Relaxed structures from a DFT study of an O vacancy holding one H in amorphous Ga-Zn oxide (Ga:Zn = 1:1)

They can include metastable forms and reference structures, such as a clean host or a free molecule. Learned potentials proposed many of the starting structures, and made any amorphous part.

A periodic cell (Ga36HO89Zn36, charge +1), relaxed in r2SCAN:
162
Lattice="12.6973 0 0 0 12.6973 0 0 0 12.6973" pbc="T T T"
O 8.028 0.989 0.109
O 0.225 7.242 0.147
Zn 7.125 7.284 0.096
O 5.435 1.015 0.174
Zn 6.7 2.469 0.49
Ga 12.376 5.544 0.534
Zn 3.679 1.07 0.818
O 2.91 11.972 0.92
O 7.197 11.271 0.969
Zn 11.914 8.786 1.224
O 10.293 12.37 1.379
O 5.823 6.195 1.531
O 7.847 8.456 1.459
Ga 8.426 12.594 1.545
Ga 11.239 1.377 1.65
Zn 9.964 4.548 1.748
Zn 1.213 11.641 1.677
O 3.058 8.094 1.751
O 0.37 1.532 2.008
Ga 6.847 9.815 2.146
O 0.54 9.88 2.102
O 7.037 3.355 2.182
O 11.789 5.249 2.234
Zn 1.775 2.76 2.389
O 10.232 2.771 2.396
O 8.637 5.77 2.398
H 1.976 4.459 2.494
O 10.728 7.921 2.523
O 3.374 1.781 2.616
Ga 6.877 5.137 2.609
Zn 4.644 7.357 2.617
Ga 8.921 7.601 2.666
Ga 1.784 8.764 2.844
O 7.879 0.68 3.098
O 5.492 9.037 3.113
O 0.863 7.178 3.303
Ga 11.756 6.673 3.4
O 7.893 10.593 3.436
O 4.849 11.852 3.505
Ga 1.961 5.693 3.612
Ga 7.367 2.35 3.674
O 1.811 12.275 3.734
Ga 3.578 0.427 3.85
O 11.189 0.793 3.814
Zn 0.412 0.941 3.934
Zn 6.682 12.107 3.927
O 3.616 6.294 4.072
Ga 10.335 2.423 4.217
Zn 4.378 10.108 4.27
O 6.382 5.207 4.365
O 2.45 9.593 4.368
O 8.384 7.957 4.451
O 8.7 2.945 4.82
Zn 10.625 11.947 4.844
O 6.048 2.161 4.938
Ga 1.4 10.953 4.979
O 1.44 2.091 5.099
O 1.032 5.145 5.073
O 11.221 6.48 5.11
Ga 8.115 9.845 5.097
O 12.33 10.931 5.236
Zn 7.193 6.566 5.439
O 11.443 3.28 5.491
O 9.874 10.251 5.479
Zn 5.644 3.916 5.612
O 3.884 0.534 5.694
Ga 0.583 3.543 5.789
O 7.129 11.607 5.77
Ga 3.832 6.391 5.912
Zn 9.761 7.513 5.869
O 9.763 0.494 6.135
Zn 5.702 0.638 6.214
Zn 0.337 6.712 6.176
O 5.45 7.233 6.25
O 4.49 10.003 6.303
Zn 10.494 4.898 6.456
O 8.774 5.951 6.521
Ga 11.413 9.81 6.495
Zn 2.328 1.164 6.587
Zn 8.009 2.731 6.673
O 2.311 7.065 6.671
O 7.511 9.029 6.742
O 4.161 4.714 6.803
O 1.819 11.687 6.783
Zn 10.93 1.761 6.939
Ga 8.341 12.382 6.931
O 12.582 8.462 6.997
Ga 5.697 8.855 7.08
O 6.751 4.058 7.385
O 7.165 1.073 7.469
O 9.762 3.234 7.522
Ga 3.358 10.8 7.499
O 12.598 1.127 7.595
O 1.006 3.742 7.572
O 10.089 8.489 7.59
O 11.737 5.955 7.709
O 11.443 11.102 7.819
Ga 0.272 12.063 7.851
Zn 8.094 5.507 8.225
Ga 8.604 9.4 8.227
Zn 2.871 3.674 8.265
Ga 5.39 4.962 8.275
Ga 2.355 7.768 8.344
O 8.629 11.246 8.308
O 2.603 1.652 8.474
Ga 11.591 7.719 8.521
O 2.493 9.576 8.566
O 4.392 11.86 8.591
Zn 0.196 5.078 8.934
O 6.467 6.311 8.889
O 5.772 9.134 8.93
Zn 0.547 2.314 8.986
O 3.862 6.984 9.143
Ga 9.735 3.244 9.345
Zn 7.026 1.131 9.44
Ga 3.702 0.591 9.532
O 1.108 6.947 9.49
O 4.315 4.193 9.572
Zn 11.272 10.849 9.728
O 0.48 11.802 9.721
O 8.926 4.811 9.833
O 12.22 9.155 9.803
O 8.804 1.797 9.913
O 11.525 3.437 9.875
Ga 5.505 7.541 9.867
Zn 5.55 10.816 9.853
O 5.196 1.578 9.957
O 1.669 4.288 10.001
O 8.663 9.298 10.066
Zn 1.326 9.963 10.065
Zn 2.849 5.851 10.341
O 10.946 6.99 10.262
Zn 8.571 11.233 10.296
O 6.936 12.137 10.536
O 2.776 12.474 10.95
O 0.696 1.914 10.966
Ga 4.833 3.033 11.008
Zn 12.671 7.67 11.009
O 10.258 11.921 11.02
Ga 9.794 5.785 11.095
Ga 0.961 0.111 11.232
Zn 9.738 8.533 11.446
Zn 9.456 1.084 11.542
Ga 1.849 3.373 11.564
O 5.619 7.309 11.641
Ga 11.793 3.154 11.698
O 2.283 9.499 11.695
O 5.053 10.84 11.756
O 3.355 2.624 12.108
O 5.956 3.941 12.087
O 8.882 6.94 12.123
Ga 3.291 10.988 12.139
O 3.055 5.942 12.22
Ga 6.264 12.209 12.311
O 10.781 4.775 12.378
O 10.962 1.801 12.525
Zn 4.943 5.59 12.532
Zn 2.558 7.765 12.638
O 10.855 9.622 12.574
Ga 11.058 11.425 12.642
O 0.523 3.976 12.686
O 0.121 12.006 12.654

A periodic cell (Ga36HO89Zn36, charge +1), relaxed in HSE06:
162
Lattice="12.6973 0 0 0 12.6973 0 0 0 12.6973" pbc="T T T"
O 8.024 0.984 0.103
O 0.205 7.239 0.14
Zn 7.133 7.283 0.099
O 5.439 1.005 0.18
Zn 6.694 2.468 0.494
Ga 12.374 5.544 0.53
Zn 3.688 1.067 0.831
O 2.909 11.971 0.911
O 7.199 11.272 0.976
Zn 11.9 8.781 1.222
O 10.292 12.388 1.369
O 5.826 6.191 1.535
O 7.848 8.453 1.469
Ga 8.426 12.6 1.536
Ga 11.24 1.395 1.653
Zn 1.221 11.609 1.662
Zn 9.969 4.554 1.751
O 3.045 8.086 1.77
O 0.36 1.575 2.021
Ga 6.85 9.811 2.147
O 0.538 9.865 2.104
O 7.034 3.353 2.189
O 11.791 5.257 2.227
Zn 1.785 2.778 2.411
O 10.234 2.779 2.404
O 8.632 5.773 2.395
H 1.98 4.491 2.479
O 10.724 7.912 2.53
O 3.371 1.779 2.626
Ga 6.877 5.133 2.609
Zn 4.643 7.355 2.62
Ga 8.92 7.598 2.673
Ga 1.775 8.757 2.858
O 7.87 0.681 3.082
O 5.483 9.045 3.095
O 0.86 7.176 3.324
Ga 11.757 6.67 3.4
O 7.883 10.582 3.446
O 4.842 11.858 3.517
Ga 1.962 5.698 3.626
Ga 7.369 2.345 3.674
O 1.809 12.276 3.739
O 11.186 0.797 3.812
Ga 3.574 0.429 3.858
Zn 0.411 0.943 3.922
Zn 6.683 12.102 3.911
O 3.616 6.288 4.085
Ga 10.338 2.421 4.218
Zn 4.373 10.11 4.265
O 6.385 5.209 4.361
O 2.441 9.602 4.368
O 8.384 7.956 4.455
O 8.702 2.927 4.819
Zn 10.63 11.948 4.847
O 6.056 2.162 4.938
Ga 1.398 10.959 4.981
O 1.427 2.093 5.102
O 1.026 5.135 5.071
O 11.219 6.475 5.104
Ga 8.124 9.841 5.098
O 12.332 10.931 5.239
Zn 7.194 6.562 5.442
O 11.44 3.275 5.495
O 9.879 10.243 5.476
Zn 5.641 3.918 5.602
O 3.885 0.549 5.693
Ga 0.577 3.541 5.792
O 7.123 11.637 5.764
Ga 3.837 6.393 5.92
Zn 9.762 7.505 5.869
O 9.766 0.489 6.137
Zn 5.712 0.632 6.202
Zn 0.333 6.713 6.174
O 5.45 7.24 6.255
O 4.489 10 6.31
Zn 10.493 4.899 6.461
O 8.774 5.951 6.528
Ga 11.417 9.815 6.494
Zn 2.326 1.162 6.583
Zn 8.01 2.732 6.675
O 2.314 7.058 6.676
O 7.508 9.055 6.742
O 4.164 4.717 6.803
O 1.818 11.678 6.787
Zn 10.928 1.758 6.939
Ga 8.337 12.394 6.925
O 12.57 8.461 6.992
Ga 5.699 8.858 7.084
O 6.747 4.059 7.378
O 7.17 1.078 7.478
O 9.763 3.231 7.532
Ga 3.354 10.786 7.503
O 12.593 1.118 7.607
O 1.004 3.736 7.57
O 10.088 8.493 7.584
O 11.74 5.963 7.707
O 11.455 11.096 7.821
Ga 0.276 12.061 7.856
Zn 8.083 5.501 8.229
Ga 8.618 9.418 8.214
Zn 2.871 3.664 8.27
Ga 5.388 4.951 8.272
Ga 2.36 7.752 8.347
O 8.634 11.258 8.294
O 2.607 1.645 8.47
Ga 11.584 7.723 8.512
O 2.488 9.559 8.556
O 4.372 11.843 8.605
Zn 0.204 5.078 8.925
O 6.456 6.3 8.885
O 5.767 9.124 8.931
Zn 0.547 2.312 8.984
O 3.86 6.977 9.149
Ga 9.734 3.248 9.35
Zn 7.026 1.134 9.447
Ga 3.7 0.586 9.531
O 1.121 6.93 9.495
O 4.321 4.182 9.567
Zn 11.289 10.842 9.73
O 0.488 11.794 9.721
O 8.936 4.816 9.832
O 12.229 9.143 9.8
O 8.8 1.814 9.931
O 11.521 3.437 9.88
Ga 5.502 7.53 9.863
Zn 5.55 10.809 9.857
O 5.187 1.572 9.963
O 1.678 4.268 9.995
O 8.688 9.32 10.047
Zn 1.335 9.954 10.06
O 10.944 6.99 10.25
Zn 2.841 5.842 10.347
Zn 8.58 11.251 10.278
O 6.938 12.132 10.539
O 2.771 12.475 10.946
O 0.689 1.901 10.963
Ga 4.822 3.028 11.007
Zn 12.668 7.649 10.997
O 10.267 11.923 11.019
Ga 9.796 5.793 11.09
Ga 0.959 0.104 11.23
Zn 9.735 8.543 11.44
Zn 9.462 1.088 11.55
Ga 1.837 3.347 11.552
O 5.637 7.304 11.632
Ga 11.784 3.168 11.698
O 2.297 9.509 11.693
O 5.057 10.845 11.759
O 3.347 2.624 12.105
O 5.945 3.93 12.083
O 8.883 6.949 12.108
Ga 3.298 10.998 12.132
O 3.069 5.964 12.216
Ga 6.271 12.207 12.313
O 10.78 4.786 12.373
O 10.961 1.821 12.532
Zn 4.952 5.592 12.532
Zn 2.584 7.783 12.648
O 10.849 9.635 12.578
Ga 11.056 11.434 12.644
O 0.52 3.989 12.658
O 0.117 12.01 12.652

A periodic cell (Ga36HO89Zn36, net moment 1 μB), relaxed in r2SCAN:
162
Lattice="12.6973 0 0 0 12.6973 0 0 0 12.6973" pbc="T T T"
O 8.012 0.979 0.09
Zn 7.02 7.289 0.097
O 5.365 1.066 0.152
O 0.427 7.296 0.216
Zn 6.69 2.463 0.503
Zn 3.575 1.213 0.851
Ga 0.565 5.562 0.871
O 7.154 11.285 0.978
O 2.897 12.045 0.982
Zn 11.962 8.807 1.231
O 10.294 12.336 1.311
O 7.814 8.45 1.436
Ga 11.31 1.307 1.458
O 5.832 6.17 1.534
Zn 1.044 11.837 1.514
Ga 8.439 12.561 1.511
Zn 10.113 4.614 1.563
O 0.372 0.991 1.778
O 3.063 8.11 1.797
H 1.881 5.227 2.038
O 11.899 5.37 2.112
O 0.547 10.01 2.053
O 7.103 3.357 2.163
Ga 6.858 9.823 2.169
O 10.489 2.781 2.268
O 8.729 5.771 2.374
O 10.723 7.989 2.509
Ga 6.971 5.145 2.575
Zn 4.673 7.341 2.633
Ga 8.93 7.617 2.624
O 3.594 1.696 2.743
Ga 1.792 8.919 2.809
O 7.934 0.677 3.065
O 5.574 8.959 3.169
Ga 11.746 6.725 3.353
O 0.807 7.405 3.392
O 7.987 10.58 3.394
Ga 1.965 5.944 3.539
Ga 7.547 2.376 3.632
O 5.004 11.653 3.594
Ga 3.669 0.141 3.696
Zn 0.656 1.143 3.675
O 1.888 12.292 3.834
O 11.406 0.853 3.991
Zn 6.822 12.101 3.98
Ga 10.541 2.485 4.09
O 3.637 6.372 4.099
Zn 3.538 2.75 4.349
O 6.429 5.228 4.317
O 8.411 7.966 4.427
O 2.484 9.616 4.384
Zn 4.457 9.94 4.38
O 8.905 2.992 4.706
O 1.077 5.207 4.947
Zn 10.743 12.001 4.933
O 1.629 2.237 5.013
O 6.364 2.22 5.041
Ga 1.474 10.98 5.033
O 11.23 6.485 5.065
Ga 8.206 9.838 5.08
Zn 7.187 6.615 5.383
O 10.007 10.198 5.385
O 3.957 0.84 5.501
O 11.535 3.348 5.456
Zn 5.575 3.97 5.523
O 12.463 11.087 5.606
Ga 0.654 3.626 5.722
O 7.244 11.475 5.763
Zn 9.778 7.487 5.864
Ga 3.812 6.396 5.953
Zn 0.307 6.719 6.141
O 9.736 0.451 6.178
Zn 5.687 0.762 6.233
O 5.447 7.228 6.243
Zn 10.475 4.873 6.413
O 4.527 9.96 6.372
Zn 2.316 1.073 6.539
Zn 7.994 2.712 6.539
O 8.756 5.938 6.452
Ga 11.367 9.742 6.588
O 2.278 7.044 6.696
Zn 10.961 1.772 6.798
O 7.566 8.948 6.755
O 1.984 11.706 6.79
O 4.111 4.743 6.886
O 12.61 8.455 7.036
Ga 8.332 12.338 6.976
Ga 5.755 8.814 7.122
O 6.721 4.043 7.319
O 12.667 1.057 7.358
O 9.743 3.187 7.434
O 7.136 1.023 7.473
O 0.995 3.715 7.526
O 10.127 8.436 7.617
Ga 3.38 10.702 7.592
Ga 0.191 11.945 7.598
O 11.708 5.909 7.652
O 11.298 11.079 7.863
Zn 8.013 5.549 8.128
Zn 2.849 3.685 8.27
Ga 5.392 4.869 8.303
Ga 8.633 9.335 8.252
O 8.548 11.179 8.337
O 2.66 1.648 8.395
Ga 2.236 7.704 8.388
Ga 11.689 7.637 8.586
O 2.431 9.513 8.589
O 4.412 11.822 8.616
Zn 0.567 2.191 8.812
Zn 0.096 4.973 8.932
O 6.374 6.303 8.882
O 5.702 9.096 8.969
Ga 9.686 3.26 9.257
O 3.702 6.981 9.287
Zn 7.01 1.116 9.446
O 0.85 6.95 9.403
Ga 3.692 0.571 9.505
O 0.515 11.76 9.502
O 4.309 4.176 9.637
O 8.842 4.824 9.691
Zn 11.302 10.856 9.748
O 11.469 3.497 9.824
O 8.774 1.818 9.886
Ga 5.398 7.503 9.892
O 12.177 9.134 9.918
Zn 5.542 10.787 9.908
O 5.175 1.568 9.956
O 1.669 4.29 9.964
O 8.594 9.228 10.08
Zn 1.283 9.944 10.103
O 10.888 6.925 10.322
Zn 8.511 11.158 10.315
Zn 2.898 5.713 10.46
O 6.915 12.136 10.559
O 0.68 1.83 10.729
O 2.753 12.474 10.921
Ga 0.907 0.052 11.031
O 10.186 11.875 10.996
Ga 4.777 2.97 11.066
Ga 9.619 5.739 11.062
Zn 12.579 7.585 11.114
Zn 9.712 8.473 11.438
Zn 9.441 1.07 11.496
Ga 1.691 3.224 11.461
Ga 11.541 3.342 11.689
O 5.474 7.271 11.674
O 2.321 9.56 11.7
O 5.029 10.871 11.801
O 8.718 6.937 12.041
O 3.241 2.625 12.095
O 5.862 3.926 12.145
Ga 3.267 11.076 12.184
O 10.289 4.542 12.3
Ga 6.227 12.254 12.33
O 11.049 1.73 12.351
O 2.922 5.948 12.352
O 0.098 11.794 12.354
O 0.405 4.042 12.514
Zn 4.846 5.552 12.608
Zn 2.574 7.871 12.646
O 10.797 9.547 12.604
Ga 11.022 11.346 12.578

A periodic cell (Ga36HO89Zn36, net moment 1 μB), relaxed in HSE06:
162
Lattice="12.6973 0 0 0 12.6973 0 0 0 12.6973" pbc="T T T"
O 8.013 0.984 0.091
Zn 7.03 7.282 0.091
O 5.371 1.048 0.169
O 0.42 7.281 0.216
Zn 6.681 2.462 0.5
Zn 3.581 1.203 0.854
Ga 0.554 5.558 0.88
O 7.154 11.282 0.977
O 2.882 12.042 0.96
Zn 11.951 8.809 1.238
O 10.282 12.345 1.299
Ga 11.303 1.308 1.443
O 7.816 8.439 1.44
O 5.833 6.168 1.532
Zn 1.037 11.831 1.496
Ga 8.428 12.566 1.505
Zn 10.118 4.612 1.568
O 0.349 0.974 1.785
O 3.048 8.109 1.808
H 1.886 5.228 2.034
O 11.904 5.365 2.127
O 0.543 10.008 2.056
O 7.093 3.355 2.171
Ga 6.869 9.816 2.162
O 10.5 2.774 2.274
O 8.724 5.768 2.367
O 10.721 7.971 2.509
Ga 6.969 5.144 2.569
Zn 4.672 7.349 2.626
Ga 8.931 7.609 2.626
O 3.58 1.699 2.741
Ga 1.784 8.922 2.817
O 7.917 0.672 3.057
O 5.556 8.985 3.139
Ga 11.749 6.722 3.361
O 0.804 7.405 3.394
O 7.995 10.567 3.385
Ga 1.963 5.952 3.542
Ga 7.543 2.368 3.629
O 4.996 11.686 3.64
Ga 3.67 0.176 3.733
Zn 0.643 1.129 3.677
O 1.899 12.305 3.863
O 11.406 0.855 4.026
Zn 6.83 12.082 3.983
Ga 10.544 2.481 4.091
O 3.633 6.373 4.099
Zn 3.478 2.798 4.31
O 6.437 5.25 4.308
O 8.415 7.967 4.424
O 2.476 9.626 4.382
Zn 4.453 9.956 4.374
O 8.905 2.969 4.7
O 1.07 5.207 4.938
O 1.605 2.249 5.008
O 6.366 2.238 5.04
Ga 1.481 10.989 5.043
Zn 10.748 11.993 4.955
O 11.233 6.494 5.069
Ga 8.232 9.836 5.074
Zn 7.194 6.625 5.388
O 10.035 10.169 5.375
O 3.943 0.888 5.519
O 11.527 3.353 5.457
Zn 5.602 3.996 5.518
O 12.476 11.087 5.626
Ga 0.642 3.636 5.721
O 7.289 11.445 5.748
Ga 3.819 6.401 5.948
Zn 9.777 7.486 5.869
Zn 0.308 6.723 6.145
O 9.736 0.44 6.197
O 5.447 7.237 6.243
Zn 5.66 0.843 6.259
Zn 10.476 4.878 6.422
O 4.534 9.961 6.376
Zn 2.293 1.082 6.538
Zn 8.002 2.712 6.539
O 8.757 5.94 6.464
Ga 11.38 9.739 6.599
O 2.286 7.04 6.693
Zn 10.962 1.767 6.794
O 7.576 8.941 6.758
O 1.989 11.705 6.798
O 4.123 4.748 6.871
O 12.615 8.453 7.049
Ga 8.322 12.333 6.974
Ga 5.765 8.818 7.121
O 6.723 4.037 7.327
O 12.668 1.052 7.369
O 9.748 3.183 7.444
O 7.13 1.014 7.473
O 0.997 3.714 7.521
O 10.138 8.44 7.619
Ga 3.385 10.699 7.591
Ga 0.192 11.942 7.599
O 11.716 5.917 7.657
O 11.304 11.074 7.867
Zn 8.008 5.537 8.138
Ga 8.644 9.34 8.245
Zn 2.853 3.686 8.266
Ga 5.388 4.87 8.294
O 8.546 11.178 8.332
O 2.663 1.647 8.397
Ga 2.243 7.701 8.38
Ga 11.692 7.639 8.588
O 2.438 9.506 8.579
O 4.402 11.817 8.624
Zn 0.59 2.187 8.814
Zn 0.094 4.965 8.931
O 6.368 6.296 8.874
O 5.702 9.089 8.966
Ga 9.687 3.257 9.263
O 3.705 6.977 9.279
O 0.875 6.939 9.412
Ga 3.689 0.569 9.507
Zn 7.007 1.112 9.453
O 0.515 11.754 9.501
O 4.311 4.168 9.617
O 8.855 4.823 9.696
Zn 11.315 10.852 9.75
O 11.465 3.499 9.833
O 8.77 1.825 9.893
Ga 5.397 7.495 9.883
O 12.185 9.122 9.917
Zn 5.536 10.78 9.909
O 5.168 1.564 9.961
O 1.67 4.274 9.963
O 8.613 9.235 10.068
Zn 1.292 9.938 10.091
O 10.896 6.918 10.318
Zn 8.511 11.16 10.304
Zn 2.86 5.731 10.449
O 6.912 12.127 10.566
O 0.68 1.823 10.734
O 2.745 12.465 10.908
Ga 0.904 0.047 11.027
O 10.184 11.869 10.995
Ga 4.765 2.978 11.051
Ga 9.629 5.739 11.062
Zn 12.584 7.571 11.109
Zn 9.715 8.474 11.431
Zn 9.44 1.068 11.497
Ga 1.69 3.217 11.462
Ga 11.545 3.351 11.691
O 5.494 7.265 11.658
O 2.32 9.557 11.696
O 5.02 10.869 11.799
O 8.726 6.938 12.028
O 3.241 2.618 12.082
O 5.853 3.916 12.133
Ga 3.261 11.071 12.173
O 11.043 1.745 12.348
O 10.303 4.554 12.303
O 2.932 5.954 12.337
O 0.082 11.801 12.344
Ga 6.219 12.242 12.331
O 0.41 4.045 12.513
Zn 4.852 5.556 12.599
O 10.796 9.551 12.605
Ga 11.011 11.347 12.577
Zn 2.567 7.868 12.661

A periodic cell (Ga36HO89Zn36, charge -1), relaxed in r2SCAN:
162
Lattice="12.6973 0 0 0 12.6973 0 0 0 12.6973" pbc="T T T"
O 8.004 0.989 0.094
Zn 7.095 7.32 0.127
O 5.373 1.038 0.196
O 0.381 7.312 0.192
Zn 6.671 2.472 0.486
Zn 3.578 1.138 0.843
Ga 0.526 5.582 0.925
O 2.847 12.024 0.938
O 7.166 11.271 0.971
Zn 11.984 8.779 1.242
O 10.26 12.315 1.334
Ga 11.287 1.275 1.525
O 5.85 6.21 1.522
O 7.887 8.467 1.47
Ga 8.412 12.578 1.525
Zn 10.083 4.591 1.563
Zn 1.053 11.763 1.607
H 1.897 5.404 1.654
O 3.143 8.239 1.733
O 0.355 0.948 1.826
O 11.83 5.328 2.127
O 0.583 9.919 2.122
O 7.045 3.367 2.166
Ga 6.888 9.819 2.179
O 10.419 2.758 2.289
O 8.715 5.765 2.388
Ga 6.951 5.162 2.573
Zn 4.658 7.38 2.621
O 10.784 7.961 2.573
O 3.578 1.707 2.722
Ga 8.991 7.6 2.652
Ga 1.81 8.753 2.856
O 7.876 0.694 3.069
O 5.595 8.994 3.185
O 0.938 7.159 3.338
Zn 2.818 3.259 3.381
Ga 11.833 6.669 3.391
O 7.971 10.622 3.421
Ga 7.433 2.376 3.649
Ga 2.118 5.538 3.624
O 4.942 11.741 3.558
Zn 0.585 1.09 3.734
Ga 3.675 0.298 3.883
O 11.323 0.843 3.946
O 1.908 12.32 3.863
Zn 6.754 12.111 3.975
Ga 10.456 2.474 4.113
O 3.624 6.53 4.116
O 6.406 5.237 4.319
Zn 4.409 10.012 4.31
O 8.403 7.982 4.431
O 2.478 9.583 4.391
O 8.808 2.955 4.738
Zn 10.719 11.978 4.902
O 1.556 2.208 5.029
O 6.191 2.218 5.005
Ga 1.437 10.953 4.976
O 1.022 5.248 5.126
O 11.224 6.496 5.092
Ga 8.163 9.86 5.092
O 12.382 10.918 5.318
Zn 7.19 6.626 5.379
O 11.489 3.331 5.46
O 9.928 10.231 5.465
Zn 5.656 3.986 5.585
O 3.954 0.57 5.719
Ga 0.621 3.613 5.762
Zn 9.774 7.517 5.846
O 7.197 11.549 5.786
Ga 3.844 6.47 5.932
O 9.757 0.462 6.172
Zn 0.354 6.757 6.17
Zn 5.718 0.716 6.277
O 5.494 7.246 6.283
O 4.505 9.985 6.346
Zn 10.507 4.915 6.417
O 8.765 5.952 6.45
Zn 2.318 1.144 6.532
Ga 11.424 9.763 6.511
Zn 8.018 2.72 6.588
O 2.332 7.109 6.718
Zn 10.955 1.783 6.827
O 4.167 4.75 6.773
O 7.55 9.012 6.752
O 1.864 11.683 6.787
Ga 8.356 12.354 6.976
O 12.608 8.452 7.053
Ga 5.739 8.864 7.112
O 6.749 4.044 7.356
O 7.181 1.058 7.492
O 12.63 1.091 7.457
O 9.758 3.215 7.46
Ga 3.357 10.77 7.536
O 0.985 3.701 7.567
O 10.113 8.45 7.604
O 11.717 5.934 7.717
O 11.405 11.08 7.808
Ga 0.254 12.017 7.761
Zn 8.05 5.538 8.133
Ga 8.637 9.367 8.237
Zn 2.833 3.652 8.296
Ga 5.379 4.931 8.259
O 8.623 11.213 8.347
O 2.622 1.631 8.422
Ga 2.317 7.77 8.395
Ga 11.617 7.668 8.57
O 2.461 9.578 8.604
O 4.401 11.841 8.608
Zn 0.501 2.244 8.913
O 6.427 6.296 8.886
Zn 0.133 5.009 8.953
O 5.761 9.128 8.96
O 3.815 6.988 9.2
Ga 9.697 3.253 9.283
Ga 3.68 0.578 9.519
Zn 7.006 1.134 9.469
O 1.024 6.945 9.488
O 4.305 4.167 9.552
O 0.469 11.773 9.62
O 8.869 4.826 9.704
Zn 11.255 10.844 9.71
O 11.485 3.438 9.838
O 8.781 1.812 9.908
Ga 5.474 7.524 9.878
O 12.156 9.118 9.87
Zn 5.503 10.797 9.902
O 5.167 1.57 9.98
O 1.669 4.272 9.982
O 8.643 9.236 10.069
Zn 1.261 9.943 10.1
O 10.915 6.907 10.315
Zn 8.492 11.156 10.332
Zn 2.797 5.825 10.364
O 6.901 12.134 10.56
O 0.695 1.835 10.824
O 2.752 12.46 10.924
Ga 4.756 3.024 11.027
O 10.184 11.857 11.003
Ga 0.917 0.062 11.145
Ga 9.651 5.726 11.082
Zn 12.615 7.579 11.084
Zn 9.758 8.474 11.433
Zn 9.448 1.064 11.521
Ga 1.699 3.268 11.522
Ga 11.546 3.293 11.715
O 5.608 7.332 11.65
O 2.297 9.537 11.672
O 5.016 10.858 11.797
O 3.262 2.64 12.106
O 5.886 3.938 12.097
O 8.794 6.941 12.078
O 3.061 6.026 12.211
Ga 3.247 11.03 12.177
O 10.245 4.471 12.293
Ga 6.213 12.233 12.336
O 11.05 1.688 12.399
O 0.093 11.772 12.43
O 0.36 4.073 12.494
Zn 4.922 5.618 12.536
O 10.803 9.542 12.629
Ga 11.012 11.34 12.6
Zn 2.549 7.848 12.657
